Relaxed structures from a DFT study of CH3O adsorbed on Co/Si-terminated CoSi2(110)

They can include metastable forms and reference structures, such as a clean host or a free molecule. Learned potentials proposed many of the starting structures, and made any amorphous part.

A slab (CCo30H3OSi60), relaxed in rev-vdW-DF2 with the first 54 atoms held:
95
Lattice="11.3475 0 0 -3.7825 10.6985 0 0 0 25" pbc="T T F"
Co 0 0 6
Si 6.935 0.446 6
Si 9.456 1.337 6
Co 5.043 1.783 6
Si 0.63 2.229 6
Si 3.152 3.12 6
Co -1.261 3.566 6
Si 5.674 4.012 6
Si 8.195 4.904 6
Co 3.783 5.349 6
Si -0.63 5.795 6
Si 1.891 6.687 6
Co -2.522 7.132 6
Si 4.413 7.578 6
Si 6.935 8.47 6
Co 2.522 8.915 6
Si -1.891 9.361 6
Si 0.63 10.253 6
Si 1.261 0.446 7.891
Co 8.195 0.892 7.891
Si 3.783 1.337 7.891
Si 6.304 2.229 7.891
Co 1.891 2.675 7.891
Si 8.826 3.12 7.891
Si 0 4.012 7.891
Co 6.935 4.458 7.891
Si 2.522 4.904 7.891
Si 5.043 5.795 7.891
Co 0.63 6.241 7.891
Si 7.565 6.687 7.891
Si -1.261 7.578 7.891
Co 5.674 8.024 7.891
Si 1.261 8.47 7.891
Si 3.782 9.361 7.891
Co -0.63 9.807 7.891
Si 6.304 10.253 7.891
Co 0 0 9.783
Si 6.935 0.446 9.783
Si 9.456 1.337 9.783
Co 5.043 1.783 9.783
Si 0.63 2.229 9.783
Si 3.152 3.12 9.783
Co -1.261 3.566 9.783
Si 5.674 4.012 9.783
Si 8.195 4.904 9.783
Co 3.783 5.349 9.783
Si -0.63 5.795 9.783
Si 1.891 6.687 9.783
Co -2.522 7.132 9.783
Si 4.413 7.578 9.783
Si 6.935 8.47 9.783
Co 2.522 8.915 9.783
Si -1.891 9.361 9.783
Si 0.63 10.253 9.783
Co 8.195 0.898 11.629
Co 1.888 2.679 11.643
Co 6.934 4.457 11.632
Co 0.632 6.238 11.637
Co 5.676 8.016 11.627
Si 1.251 0.455 11.703
Si 3.783 1.347 11.7
Si 6.307 2.226 11.679
Si 8.838 3.126 11.698
Si -0.011 4.01 11.706
Si 2.53 4.909 11.706
Si 5.03 5.79 11.699
Si 7.564 6.688 11.681
Si -1.261 7.57 11.701
Si 1.269 8.461 11.704
Si 3.787 9.368 11.682
Co -0.632 9.812 11.678
Si 6.301 10.243 11.681
Si 9.423 1.34 13.54
Co 5.086 1.806 13.539
Si 0.629 2.213 13.537
Si 3.163 3.105 13.537
Si 5.687 4.034 13.537
Si 8.177 4.881 13.537
Si -0.629 5.816 13.544
Si 1.878 6.698 13.544
Co 8.787 7.106 13.542
Si 4.454 7.577 13.542
Co 2.573 8.918 13.543
Si -1.95 9.336 13.495
Si 0.694 10.267 13.495
Co 7.515 10.688 13.541
Si 6.972 0.458 13.586
Co 10.085 3.567 13.576
Co 3.781 5.354 13.576
Si 6.897 8.45 13.587
O -0.633 9.818 14.682
C -0.538 9.545 16.107
H -0.182 8.517 16.254
H -1.537 9.678 16.54
H 0.166 10.267 16.539

A slab (CCo30H3OSi60), relaxed in rev-vdW-DF2 with the first 54 atoms held:
95
Lattice="11.3475 0 0 -3.7825 10.6985 0 0 0 25" pbc="T T F"
Co 0 0 6
Si 6.935 0.446 6
Si 9.456 1.337 6
Co 5.043 1.783 6
Si 0.63 2.229 6
Si 3.152 3.12 6
Co -1.261 3.566 6
Si 5.674 4.012 6
Si 8.195 4.904 6
Co 3.783 5.349 6
Si -0.63 5.795 6
Si 1.891 6.687 6
Co -2.522 7.132 6
Si 4.413 7.578 6
Si 6.935 8.47 6
Co 2.522 8.915 6
Si -1.891 9.361 6
Si 0.63 10.253 6
Si 1.261 0.446 7.891
Co 8.195 0.892 7.891
Si 3.783 1.337 7.891
Si 6.304 2.229 7.891
Co 1.891 2.675 7.891
Si 8.826 3.12 7.891
Si 0 4.012 7.891
Co 6.935 4.458 7.891
Si 2.522 4.904 7.891
Si 5.043 5.795 7.891
Co 0.63 6.241 7.891
Si 7.565 6.687 7.891
Si -1.261 7.578 7.891
Co 5.674 8.024 7.891
Si 1.261 8.47 7.891
Si 3.782 9.361 7.891
Co -0.63 9.807 7.891
Si 6.304 10.253 7.891
Co 0 0 9.783
Si 6.935 0.446 9.783
Si 9.456 1.337 9.783
Co 5.043 1.783 9.783
Si 0.63 2.229 9.783
Si 3.152 3.12 9.783
Co -1.261 3.566 9.783
Si 5.674 4.012 9.783
Si 8.195 4.904 9.783
Co 3.783 5.349 9.783
Si -0.63 5.795 9.783
Si 1.891 6.687 9.783
Co -2.522 7.132 9.783
Si 4.413 7.578 9.783
Si 6.935 8.47 9.783
Co 2.522 8.915 9.783
Si -1.891 9.361 9.783
Si 0.63 10.253 9.783
Co 8.197 0.889 11.636
Co 1.894 2.666 11.627
Co 0.63 6.247 11.63
Co 5.671 8.029 11.644
Co -0.632 9.806 11.632
Si 1.247 0.441 11.699
Si 3.782 1.339 11.681
Si 6.304 2.221 11.701
Si 8.834 3.112 11.704
Si 0.005 4.018 11.682
Co 6.933 4.463 11.678
Si 2.518 4.893 11.681
Si 5.034 5.805 11.703
Si 7.566 6.697 11.7
Si -1.258 7.575 11.679
Si 1.273 8.475 11.698
Si 3.772 9.36 11.706
Si 6.312 10.259 11.706
Si 6.936 0.467 13.544
Si 9.443 1.348 13.544
Co 5.005 1.757 13.542
Si 0.672 2.228 13.543
Co -1.21 3.568 13.543
Si 5.617 3.985 13.496
Si 8.26 4.917 13.495
Co 3.733 5.338 13.541
Si 1.858 6.689 13.54
Co -2.479 7.155 13.539
Si 4.411 7.562 13.536
Si 6.946 8.455 13.537
Si -1.878 9.383 13.538
Si 0.612 10.23 13.537
Co -0.002 0.005 13.577
Si 3.114 3.1 13.587
Si -0.593 5.807 13.586
Co 2.52 8.917 13.576
O 6.934 4.465 14.685
C 7.052 4.135 16.096
H 7.402 3.099 16.197
H 7.769 4.834 16.544
H 6.061 4.259 16.552

A slab (CCo30H3OSi60), relaxed in rev-vdW-DF2 with the first 54 atoms held:
95
Lattice="11.3475 0 0 -3.7825 10.6985 0 0 0 25" pbc="T T F"
Co 0 0 6
Si 6.935 0.446 6
Si 9.456 1.337 6
Co 5.043 1.783 6
Si 0.63 2.229 6
Si 3.152 3.12 6
Co -1.261 3.566 6
Si 5.674 4.012 6
Si 8.195 4.904 6
Co 3.783 5.349 6
Si -0.63 5.795 6
Si 1.891 6.687 6
Co -2.522 7.132 6
Si 4.413 7.578 6
Si 6.935 8.47 6
Co 2.522 8.915 6
Si -1.891 9.361 6
Si 0.63 10.253 6
Si 1.261 0.446 7.891
Co 8.195 0.892 7.891
Si 3.783 1.337 7.891
Si 6.304 2.229 7.891
Co 1.891 2.675 7.891
Si 8.826 3.12 7.891
Si 0 4.012 7.891
Co 6.935 4.458 7.891
Si 2.522 4.904 7.891
Si 5.043 5.795 7.891
Co 0.63 6.241 7.891
Si 7.565 6.687 7.891
Si -1.261 7.578 7.891
Co 5.674 8.024 7.891
Si 1.261 8.47 7.891
Si 3.782 9.361 7.891
Co -0.63 9.807 7.891
Si 6.304 10.253 7.891
Co 0 0 9.783
Si 6.935 0.446 9.783
Si 9.456 1.337 9.783
Co 5.043 1.783 9.783
Si 0.63 2.229 9.783
Si 3.152 3.12 9.783
Co -1.261 3.566 9.783
Si 5.674 4.012 9.783
Si 8.195 4.904 9.783
Co 3.783 5.349 9.783
Si -0.63 5.795 9.783
Si 1.891 6.687 9.783
Co -2.522 7.132 9.783
Si 4.413 7.578 9.783
Si 6.935 8.47 9.783
Co 2.522 8.915 9.783
Si -1.891 9.361 9.783
Si 0.63 10.253 9.783
Co 1.858 2.685 11.624
Co 6.933 4.449 11.617
Co 0.638 6.241 11.62
Co -0.619 9.805 11.613
Si 1.275 0.453 11.672
Si 3.764 1.351 11.684
Si 6.277 2.242 11.703
Si 8.845 3.148 11.714
Si -0.039 4.022 11.731
Si 2.53 4.899 11.695
Si 5.028 5.767 11.706
Si 7.581 6.687 11.691
Si -1.264 7.572 11.696
Co 5.667 8.002 11.663
Si 1.269 8.466 11.692
Si 3.777 9.354 11.687
Si 6.321 10.21 11.656
Co 8.219 0.913 11.766
Co 0.042 0 13.513
Si 6.789 0.403 13.452
Si 9.573 1.287 13.522
Si 8.095 4.96 13.527
Si -0.566 5.824 13.539
Si 4.372 7.555 13.506
Si 6.984 8.497 13.512
Si -1.853 9.352 13.532
Co 4.982 1.802 13.56
Si 0.656 2.262 13.584
Si 3.052 3.1 13.564
Co 10.044 3.68 13.642
Si 5.715 4.021 13.561
Co 3.778 5.312 13.575
Si 1.863 6.64 13.552
Co -2.506 7.121 13.574
Co 2.498 8.89 13.565
Si 0.576 10.241 13.558
O 9.078 2.256 14.862
C 9.502 2.048 16.227
H 10.581 1.834 16.273
H 8.934 1.206 16.647
H 9.277 2.968 16.781

A slab (CCo30H3OSi60), relaxed in rev-vdW-DF2 with the first 54 atoms held:
95
Lattice="11.3475 0 0 -3.7825 10.6985 0 0 0 25" pbc="T T F"
Co 0 0 6
Si 6.935 0.446 6
Si 9.456 1.337 6
Co 5.043 1.783 6
Si 0.63 2.229 6
Si 3.152 3.12 6
Co -1.261 3.566 6
Si 5.674 4.012 6
Si 8.195 4.904 6
Co 3.783 5.349 6
Si -0.63 5.795 6
Si 1.891 6.687 6
Co -2.522 7.132 6
Si 4.413 7.578 6
Si 6.935 8.47 6
Co 2.522 8.915 6
Si -1.891 9.361 6
Si 0.63 10.253 6
Si 1.261 0.446 7.891
Co 8.195 0.892 7.891
Si 3.783 1.337 7.891
Si 6.304 2.229 7.891
Co 1.891 2.675 7.891
Si 8.826 3.12 7.891
Si 0 4.012 7.891
Co 6.935 4.458 7.891
Si 2.522 4.904 7.891
Si 5.043 5.795 7.891
Co 0.63 6.241 7.891
Si 7.565 6.687 7.891
Si -1.261 7.578 7.891
Co 5.674 8.024 7.891
Si 1.261 8.47 7.891
Si 3.782 9.361 7.891
Co -0.63 9.807 7.891
Si 6.304 10.253 7.891
Co 0 0 9.783
Si 6.935 0.446 9.783
Si 9.456 1.337 9.783
Co 5.043 1.783 9.783
Si 0.63 2.229 9.783
Si 3.152 3.12 9.783
Co -1.261 3.566 9.783
Si 5.674 4.012 9.783
Si 8.195 4.904 9.783
Co 3.783 5.349 9.783
Si -0.63 5.795 9.783
Si 1.891 6.687 9.783
Co -2.522 7.132 9.783
Si 4.413 7.578 9.783
Si 6.935 8.47 9.783
Co 2.522 8.915 9.783
Si -1.891 9.361 9.783
Si 0.63 10.253 9.783
Co 8.199 0.892 11.624
Co 1.888 2.671 11.611
Co 0.648 6.264 11.628
Co -0.633 9.808 11.618
Si 1.259 0.445 11.69
Si 3.791 1.341 11.697
Si 6.289 2.223 11.69
Si 8.859 3.117 11.703
Si 0.002 4.026 11.686
Co 6.952 4.443 11.663
Si 2.509 4.898 11.669
Si 5.055 5.754 11.657
Si 7.572 6.683 11.681
Si -1.256 7.579 11.681
Si 1.286 8.499 11.738
Si 3.744 9.372 11.724
Si 6.313 10.274 11.697
Co 5.631 8.024 11.771
Si 7.074 8.507 13.449
Si 6.963 0.549 13.52
Si 9.45 1.34 13.54
Si 0.69 2.257 13.543
Si 3.122 3.084 13.543
Si 5.621 4.007 13.512
Si 8.247 4.916 13.495
Co 3.752 5.32 13.51
Co -2.481 7.129 13.55
Si 0.569 10.241 13.535
Co 0.025 0.03 13.564
Co 5.039 1.772 13.576
Co -1.223 3.568 13.568
Si -0.564 5.804 13.558
Si 1.859 6.684 13.566
Si 4.372 7.464 13.566
Si -1.84 9.386 13.563
Co 2.487 9.028 13.665
O 3.954 8.35 14.974
H 5.189 9.917 15.633
C 4.688 9.017 16.017
H 5.434 8.32 16.426
H 3.967 9.293 16.798
